Relaxed structures from a DFT study of the reaction Hf-O + H2O → Hf-OH + H-O of one molecule with one Hf-O bond in amorphous HfAl2O5

They can include metastable forms, forms that only their symmetry keeps from distorting, and reference structures, such as a clean host or a free molecule. Many lattices were held, and may come from another functional. Learned potentials proposed many of the starting structures, and made any amorphous part.

A cell of the film with the gas or its products, at a minimum along the reaction's path (28 Al, 2 H, 14 Hf and 71 O atoms), relaxed in r2SCAN+rVV10:
115
Lattice="10.7023 0.4296 -0.0878 0.433 10.5513 0.0569 -0.091 0.0595 11.0292" pbc="T T T"
O 6.974 6.819 0.021
O 1.177 8.94 0.042
O 4.698 10.522 0.038
O 2.013 4.624 0.387
Al 9.47 4.623 0.354
Al 3.648 5.753 0.436
O 0.294 1.095 0.581
O 10.012 6.258 0.734
O 5.675 2.153 0.802
O 7.832 4.127 0.757
O 4.416 7.488 0.802
Al 4.077 1.276 1.224
Al 6.077 7.714 1.249
O 9.824 9.597 1.193
O 6.882 9.331 1.282
O 2.646 2.278 1.405
O 10.822 3.92 1.512
O 1.205 7.081 1.73
O 2.9 9.736 1.756
Al 7.212 3.025 2.073
O 3.678 5.114 2.14
Al 10.56 2.227 2.205
Al 8.415 9.206 2.179
Hf 1.021 9.053 2.28
O 8.814 2.204 2.452
Hf 2.028 3.916 2.455
O 8.469 7.461 2.46
Hf 10.392 6.694 2.753
O 4.233 0.725 2.868
O 5.994 6.99 2.853
O 6.676 4.57 2.957
O 0.15 0.231 3.308
Al 4.981 4.972 3.264
Al 7.555 6.153 3.256
O 6.627 1.945 3.429
Al 3.603 9.851 3.429
O 1.102 2.483 3.629
O 8.47 10.101 3.645
O 9.145 5.36 3.727
O 10.521 8.412 3.807
O 2.325 8.529 3.82
O 1.225 5.252 3.867
Al 8.226 1.375 4.016
Al 5.04 1.719 4.082
O 4.438 3.429 4.156
O 4.836 8.99 4.311
Al 1.072 1.046 4.613
O 4.645 5.973 4.681
Al 5.614 7.473 4.65
O 2.576 0.214 4.873
O 7.292 6.677 4.981
Al 9.598 9.505 4.983
O 8.687 2.825 5.093
Al 1.903 8.187 5.446
O 8.975 0.576 5.48
O 5.159 0.771 5.554
Hf 8.695 4.673 5.588
Al 1.349 5.033 5.596
Al 4.608 9.789 5.957
Hf 4.662 4.499 6.117
O 2.607 3.937 6.173
O 0.52 9.045 6.177
O 0.491 1.417 6.285
O 10.776 4.543 6.287
O 1.481 6.651 6.336
O 8.829 8.617 6.346
O 6.791 4.537 6.387
O 5.92 8.352 6.366
Al 7.573 7.374 6.595
O 3.109 8.799 6.647
Al 9.073 1.742 6.776
Al 1.601 2.699 7.001
O 9.121 6.282 7.049
Al 5.621 1.184 7.242
O 4.328 6.058 7.245
O 5.115 2.912 7.275
O 7.329 1.574 7.35
O 2.651 1.347 7.524
Hf 10.408 7.979 7.513
O 8.829 3.449 7.558
Hf 1.681 10.307 7.634
Al 6.959 3.323 7.722
O 5.069 10.267 7.775
Hf 2.908 7.003 8.241
O 6.95 7.186 8.233
Al 5.761 8.59 8.241
O 10.111 0.753 8.332
Hf 10.03 4.816 8.424
O 1.318 8.411 8.514
O 1.177 3.286 8.618
H 3.79 4.557 8.579
H 2.217 4.287 8.777
O 0.551 6.016 8.848
O 2.98 4.949 8.932
Al 3.609 0.945 9.041
O 4.268 8.183 9.122
O 5.409 1.417 9.24
O 6.526 3.806 9.348
O 9.552 8.308 9.471
O 6.937 9.197 9.534
O 2.601 10.477 9.496
O 8.534 5.642 9.721
Al 7.909 7.489 9.69
O 3.366 2.482 10.025
O 10.139 3.743 10.135
Al 5.106 3.078 10.229
O 2.521 6.947 10.383
Hf 10.299 10.858 10.433
Al 6.815 5.132 10.521
O 8.078 0.981 10.629
Hf 1.391 2.841 10.728
Hf 0.5 7.018 10.728
Hf 6.734 10.753 10.705
O 4.97 4.84 10.868
Hf 3.187 8.991 10.884

A cell of the film with the gas or its products, at a minimum along the reaction's path (28 Al, 2 H, 14 Hf and 71 O atoms), relaxed in r2SCAN+rVV10:
115
Lattice="10.7023 0.4296 -0.0878 0.433 10.5513 0.0569 -0.091 0.0595 11.0292" pbc="T T T"
O 6.938 6.816 0.008
O 4.702 10.515 0.05
Al 9.447 4.628 0.325
O 2.032 4.618 0.362
Al 3.631 5.786 0.516
O 0.281 1.082 0.556
O 7.801 4.144 0.743
O 10.019 6.252 0.714
O 5.657 2.177 0.795
O 4.398 7.484 0.846
Al 4.071 1.272 1.23
O 9.827 9.582 1.185
Al 6.073 7.717 1.266
O 6.888 9.328 1.275
O 2.629 2.262 1.399
O 10.816 3.909 1.479
O 1.223 7.058 1.717
O 2.897 9.734 1.754
Al 7.197 3.028 2.06
Al 10.547 2.214 2.179
O 3.711 5.043 2.164
Al 8.419 9.199 2.177
Hf 1.023 9.04 2.268
O 8.803 2.215 2.441
Hf 2.003 3.897 2.444
O 8.466 7.449 2.435
Hf 10.382 6.688 2.735
O 4.234 0.713 2.871
O 6.015 7.043 2.882
O 6.658 4.57 2.954
O 0.145 0.225 3.282
Al 7.541 6.156 3.256
O 6.611 1.936 3.402
Al 4.961 4.847 3.352
Al 3.592 9.848 3.434
O 1.07 2.483 3.614
O 8.462 10.103 3.639
O 9.136 5.364 3.725
O 1.213 5.246 3.847
O 10.507 8.41 3.783
O 2.311 8.523 3.813
Al 8.211 1.385 4.003
Al 5.042 1.697 4.102
O 4.438 3.378 4.251
O 4.795 8.956 4.332
Al 1.049 1.046 4.602
O 4.664 5.918 4.707
Al 5.602 7.445 4.662
O 2.556 0.221 4.86
O 7.299 6.654 4.997
Al 9.604 9.514 4.968
O 8.62 2.841 5.094
O 9.008 0.596 5.446
Al 1.915 8.198 5.446
O 5.188 0.724 5.547
Hf 8.651 4.692 5.596
Al 1.318 5.042 5.577
Al 4.63 9.768 5.964
O 2.579 3.959 6.15
O 0.525 9.05 6.166
O 0.483 1.436 6.28
Hf 4.604 4.562 6.276
O 10.75 4.555 6.276
O 1.483 6.658 6.32
O 8.841 8.63 6.336
O 6.766 4.574 6.445
O 5.965 8.393 6.358
Al 7.58 7.392 6.596
O 3.106 8.822 6.655
Al 9.078 1.75 6.76
Al 1.604 2.712 6.998
O 9.126 6.298 7.055
Al 5.643 1.163 7.225
O 4.411 6.303 7.171
O 5.141 2.88 7.253
O 7.349 1.551 7.358
O 2.649 1.352 7.508
Hf 10.416 7.986 7.505
O 8.825 3.453 7.551
Hf 1.68 10.318 7.624
Al 6.959 3.305 7.718
O 5.066 10.268 7.78
Hf 2.93 7.026 8.217
O 6.954 7.189 8.234
Al 5.761 8.584 8.239
O 10.11 0.745 8.323
Hf 10.044 4.817 8.404
O 1.326 8.416 8.509
O 1.19 3.297 8.618
O 3.174 4.883 8.655
H 2.399 4.258 8.779
O 0.569 6.013 8.83
Al 3.608 0.945 9.015
O 4.272 8.212 9.146
O 5.409 1.408 9.241
O 6.524 3.789 9.35
H 3.833 4.818 9.399
O 9.563 8.306 9.472
O 6.948 9.198 9.529
O 2.602 10.484 9.49
O 8.525 5.645 9.717
Al 7.912 7.493 9.692
O 3.356 2.474 10.016
O 10.126 3.742 10.115
Al 5.102 3.039 10.196
O 2.552 6.903 10.356
Hf 10.291 10.829 10.416
Al 6.806 5.14 10.481
O 8.079 0.971 10.629
Hf 1.373 2.827 10.71
O 4.862 4.862 10.731
Hf 0.524 6.996 10.711
Hf 6.735 10.742 10.705
Hf 3.193 8.995 10.876
O 1.098 8.978 11.061

A cell of the film with the gas or its products, at a minimum along the reaction's path (28 Al, 2 H, 14 Hf and 71 O atoms), relaxed in r2SCAN+rVV10:
115
Lattice="10.7023 0.4296 -0.0878 0.433 10.5513 0.0569 -0.091 0.0595 11.0292" pbc="T T T"
O 6.986 6.731 -0.009
O 1.064 9.003 0.049
O 4.652 10.488 0.028
O 5.216 4.591 0.124
Al 9.505 4.585 0.341
Al 3.651 5.606 0.253
O 1.977 4.614 0.356
O 4.495 7.453 0.544
O 0.298 1.136 0.605
O 7.893 4.025 0.744
O 9.966 6.247 0.707
O 5.697 2.016 0.788
Al 4.069 1.243 1.221
Al 6.095 7.653 1.202
O 9.737 9.647 1.206
O 6.842 9.286 1.276
O 2.672 2.294 1.371
O 10.797 3.955 1.549
O 1.11 7.115 1.714
O 2.836 9.682 1.78
Al 7.212 2.979 2.069
O 3.61 5.189 2.078
Al 10.558 2.253 2.224
Al 8.36 9.182 2.199
Hf 0.91 9.054 2.312
Hf 2.035 3.92 2.43
O 8.408 7.426 2.423
O 8.808 2.17 2.476
Hf 10.348 6.652 2.727
O 5.926 6.925 2.796
O 4.19 0.663 2.855
O 6.656 4.529 2.918
Al 4.952 4.978 3.159
Al 7.517 6.106 3.221
O 0.135 0.238 3.33
O 6.599 1.916 3.425
Al 3.544 9.812 3.442
O 1.117 2.472 3.617
O 9.105 5.326 3.71
O 8.399 10.076 3.668
O 1.195 5.252 3.841
O 10.43 8.395 3.774
O 2.246 8.512 3.839
Al 8.198 1.35 4.025
O 4.374 3.396 4.049
Al 5.002 1.679 4.052
O 4.774 8.928 4.298
Al 1.069 1.052 4.624
O 4.644 5.909 4.638
Al 5.574 7.421 4.621
O 2.56 0.185 4.883
O 7.264 6.657 4.93
Al 9.546 9.481 4.983
O 8.637 2.799 5.105
O 8.978 0.557 5.476
O 5.131 0.715 5.523
Al 1.878 8.139 5.47
Hf 8.653 4.654 5.576
Al 1.293 4.973 5.561
Al 4.55 9.755 5.938
Hf 4.581 4.415 6.043
O 2.544 3.835 6.073
O 0.474 8.996 6.169
O 0.498 1.402 6.297
O 10.7 4.537 6.253
O 1.403 6.598 6.327
O 5.879 8.278 6.329
O 8.761 8.599 6.335
O 6.736 4.549 6.373
Al 7.545 7.31 6.557
O 3.067 8.771 6.669
Al 9.051 1.738 6.767
Al 1.659 2.637 7.04
O 9.092 6.262 7.039
O 4.028 5.925 7.133
Al 5.611 1.133 7.21
O 5.102 2.848 7.194
O 7.312 1.546 7.333
O 2.667 1.262 7.532
Hf 10.349 7.951 7.481
O 8.785 3.439 7.558
Hf 1.645 10.259 7.63
Al 6.91 3.306 7.68
O 5.069 10.196 7.75
O 6.908 7.119 8.192
Al 5.801 8.569 8.158
Hf 2.703 6.817 8.268
O 10.102 0.754 8.351
Hf 10.064 4.759 8.39
O 1.246 8.384 8.51
O 1.174 3.249 8.588
O 0.609 5.991 8.817
H 4.245 4.956 8.925
Al 3.615 0.888 9.05
O 4.324 8.025 9.08
O 5.408 1.355 9.211
O 6.432 3.821 9.293
O 3.488 5.294 9.422
O 9.489 8.222 9.414
O 6.893 9.12 9.526
O 2.621 10.379 9.471
Al 7.888 7.378 9.644
O 8.537 5.565 9.691
H 4.655 7.534 9.884
O 3.389 2.446 9.997
O 10.16 3.706 10.118
Al 5.12 3.011 10.256
O 2.398 7.06 10.445
Hf 10.263 10.961 10.459
O 8.012 1.006 10.592
Hf 1.438 2.876 10.649
Al 6.848 5.023 10.566
Hf 0.412 7.064 10.716
Hf 6.709 10.697 10.699
Hf 3.065 9.02 10.956

A cell of the film after the reaction (28 Al, 2 H, 14 Hf and 71 O atoms), relaxed in r2SCAN+rVV10:
115
Lattice="10.7023 0.4296 -0.0878 0.433 10.5513 0.0569 -0.091 0.0595 11.0292" pbc="T T T"
O 6.914 6.819 -0.005
O 4.659 10.513 0.054
O 2.089 4.592 0.399
Al 9.462 4.585 0.361
Al 3.632 5.746 0.515
O 0.235 1.073 0.586
O 10.008 6.23 0.7
O 5.635 2.156 0.807
O 7.812 4.134 0.796
O 4.438 7.513 0.777
O 9.755 9.587 1.189
Al 4.074 1.249 1.251
Al 6.091 7.693 1.319
O 6.864 9.317 1.283
O 2.598 2.178 1.389
O 0.129 3.473 1.593
O 1.17 7.067 1.709
O 2.819 9.685 1.788
Al 7.141 3.004 2.081
Al 10.511 2.232 2.216
O 3.636 5.247 2.228
Al 8.38 9.158 2.208
Hf 0.92 9.023 2.295
O 8.4 7.388 2.409
O 8.753 2.202 2.488
Hf 2.155 3.805 2.542
Hf 10.367 6.61 2.724
O 4.256 0.518 2.821
O 5.955 7.006 2.936
O 6.581 4.526 2.989
O 0.094 0.207 3.305
Al 7.496 6.1 3.272
Al 4.87 4.777 3.356
Al 3.543 9.754 3.447
O 6.529 1.938 3.451
O 1.03 2.457 3.651
O 4.052 3.193 3.677
O 9.097 5.32 3.742
O 10.414 8.373 3.742
O 8.403 10.083 3.665
O 1.2 5.215 3.837
O 2.222 8.485 3.834
Al 8.139 1.37 4.037
Al 4.911 1.633 4.019
O 4.674 8.821 4.404
Al 1.021 1.013 4.614
Al 5.557 7.344 4.729
O 2.541 0.196 4.829
O 4.674 5.725 4.831
O 7.281 6.582 5.019
Al 9.587 9.497 4.964
O 8.52 2.824 5.145
O 9 0.582 5.452
O 5.099 0.742 5.526
Al 1.936 8.183 5.489
Hf 8.616 4.675 5.633
Al 1.344 4.998 5.559
Al 4.596 9.76 5.965
O 2.632 3.9 6.073
O 0.514 9.006 6.168
O 0.483 1.404 6.298
O 10.771 4.528 6.278
O 1.547 6.614 6.338
O 6.054 8.436 6.313
O 8.851 8.605 6.331
O 6.754 4.642 6.588
Hf 4.554 4.714 6.63
Al 7.605 7.367 6.581
O 3.081 8.861 6.709
Al 9.048 1.718 6.786
Al 1.614 2.701 6.992
O 9.153 6.279 7.059
Al 5.602 1.166 7.207
O 5.141 2.882 7.226
O 4.478 6.6 7.215
O 7.319 1.524 7.375
O 2.645 1.327 7.526
Hf 10.402 7.968 7.518
O 8.826 3.422 7.577
Hf 1.661 10.305 7.643
Al 6.956 3.284 7.758
O 5.07 10.231 7.772
Hf 2.836 6.93 8.238
O 6.984 7.195 8.219
Al 5.849 8.61 8.161
O 10.082 0.714 8.344
Hf 10.063 4.787 8.413
O 3.284 4.922 8.425
O 1.321 8.382 8.521
O 1.185 3.27 8.616
H 2.584 4.268 8.652
O 0.608 5.993 8.831
Al 3.59 0.947 9.046
O 5.37 1.407 9.24
O 4.424 8.156 9.26
O 6.481 3.794 9.371
O 9.56 8.261 9.466
O 6.971 9.205 9.517
O 2.63 10.41 9.479
O 8.513 5.617 9.723
Al 7.92 7.453 9.695
H 4.814 7.549 9.931
O 3.326 2.485 10.014
O 10.123 3.724 10.126
Al 5.035 3.104 10.219
O 2.562 6.914 10.365
Al 6.801 5.109 10.544
Hf 10.233 10.859 10.452
O 8.024 1.015 10.641
Hf 1.376 2.86 10.736
Hf 0.509 6.992 10.718
Hf 6.703 10.742 10.704
O 4.942 4.849 10.908
Hf 3.12 9.04 10.973
O 1.033 8.986 11.062

A cell of the film after the reaction (28 Al, 2 H, 14 Hf and 71 O atoms), relaxed in r2SCAN+rVV10:
115
Lattice="10.7023 0.4296 -0.0878 0.433 10.5513 0.0569 -0.091 0.0595 11.0292" pbc="T T T"
O 6.941 6.714 -0.003
O 1.209 8.84 0.084
O 7.852 1.598 0.259
O 2.101 4.569 0.265
Al 9.455 4.676 0.271
Al 3.682 5.695 0.406
O 0.215 1.121 0.483
H 9.603 9.738 0.469
O 10.005 6.292 0.639
O 5.477 2.115 0.727
O 7.851 4.175 0.758
O 4.383 7.4 0.763
Al 4.015 1.149 1.181
Al 6.044 7.615 1.22
O 2.598 2.193 1.277
O 6.844 9.248 1.292
O 9.758 9.404 1.393
O 0.133 3.513 1.501
O 1.234 6.956 1.687
O 2.964 9.684 1.705
Al 7.318 2.771 1.816
O 3.738 4.981 2.118
Al 10.651 2.202 2.158
Hf 1.084 8.968 2.209
Al 8.277 9.069 2.311
Hf 2.025 3.884 2.365
O 8.416 7.337 2.459
O 8.953 2.226 2.561
Hf 10.376 6.639 2.699
O 4.21 0.654 2.837
O 5.957 6.847 2.822
O 6.692 4.405 2.949
O 0.302 0.173 3.201
O 6.659 1.757 3.2
Al 7.531 5.981 3.186
Al 5.01 4.791 3.307
Al 3.64 9.752 3.382
O 1.19 2.434 3.539
O 9.158 5.276 3.694
O 8.399 10.018 3.719
O 1.214 5.181 3.787
O 10.525 8.345 3.796
O 2.354 8.439 3.76
Al 8.223 1.349 3.979
Al 5.129 1.597 4.01
O 4.514 3.277 4.219
O 4.867 8.874 4.251
Al 1.183 0.995 4.54
Al 5.595 7.334 4.607
O 4.645 5.825 4.759
O 7.293 6.563 4.94
O 3.079 10.641 4.916
Al 9.599 9.465 4.971
O 8.42 2.774 5.159
O 9.112 0.584 5.371
Al 1.853 8.124 5.371
O 5.285 0.618 5.476
Hf 8.582 4.658 5.542
Al 1.278 4.94 5.516
Al 4.598 9.695 5.894
O 2.521 3.808 6.039
O 0.57 1.411 6.166
Hf 4.576 4.334 6.188
O 10.641 4.547 6.192
O 1.417 6.582 6.239
O 0.5 8.989 6.16
O 5.847 8.194 6.337
O 8.77 8.586 6.315
O 6.696 4.557 6.469
Al 7.521 7.303 6.563
O 3.077 8.653 6.612
Al 9.074 1.754 6.675
Al 1.668 2.601 7.001
O 9.057 6.236 7.015
Al 5.709 1.024 7.181
O 5.166 2.721 7.197
O 7.402 1.461 7.406
Hf 10.378 7.887 7.413
O 2.664 1.223 7.479
O 8.785 3.421 7.549
O 3.925 5.551 7.599
Hf 1.59 10.291 7.648
Al 6.93 3.247 7.686
O 5.08 10.173 7.7
O 10.096 1.025 8.195
Hf 2.811 7.018 8.157
O 6.873 7.076 8.195
Al 5.728 8.51 8.237
Hf 10.043 4.802 8.307
O 1.096 3.209 8.541
O 1.183 8.397 8.519
O 0.63 5.949 8.728
Al 3.657 0.815 8.977
O 4.212 8.124 9.045
O 5.462 1.29 9.209
O 6.563 3.659 9.35
O 9.477 8.06 9.316
O 2.615 10.39 9.434
Al 7.833 7.364 9.641
O 6.829 9.072 9.561
H 9.12 9.518 9.586
O 8.526 5.545 9.669
O 3.352 2.432 9.834
Hf 9.379 1.595 10.096
Al 5.052 3.006 10.146
O 10.017 3.608 10.059
O 8.905 10.319 10.141
O 2.538 6.811 10.251
Al 6.775 5.037 10.484
Hf 1.49 2.853 10.584
Hf 0.531 7.039 10.638
O 4.931 4.781 10.735
Hf 6.818 10.732 10.727
Hf 3.173 8.929 10.822
O 4.634 10.492 10.984
